Relaxed structures from a DFT study of gaseous PbMe; name: methyllead

They can include metastable forms and fragments. An ion may have rearranged or come apart. Learned potentials proposed many of the starting structures.

The neutral form of PbMe (1 C, 3 H and 1 Pb atoms, doublet), relaxed in ωB97X-D3(BJ):
5
pbc="F F F"
Pb 0.359 -1.019 1.732
C -0.02 0.116 -0.194
H -1.104 0.124 -0.355
H 0.445 -0.372 -1.052
H 0.32 1.151 -0.13

The cation of PbMe (1 C, 3 H and 1 Pb atoms, charge +1, singlet), relaxed in ωB97X-D3(BJ):
5
pbc="F F F"
Pb 0.38 -0.987 1.677
C -0.041 0.106 -0.181
H -1.119 0.128 -0.368
H 0.455 -0.382 -1.025
H 0.325 1.134 -0.103

The anion of PbMe (1 C, 3 H and 1 Pb atoms, charge -1, triplet), relaxed in ωB97X-D3(BJ):
5
pbc="F F F"
Pb 0.736 0.087 -1.97
C -0.085 -0.01 0.226
H 0.67 -0.436 0.895
H -0.34 0.994 0.581
H -0.983 -0.635 0.268
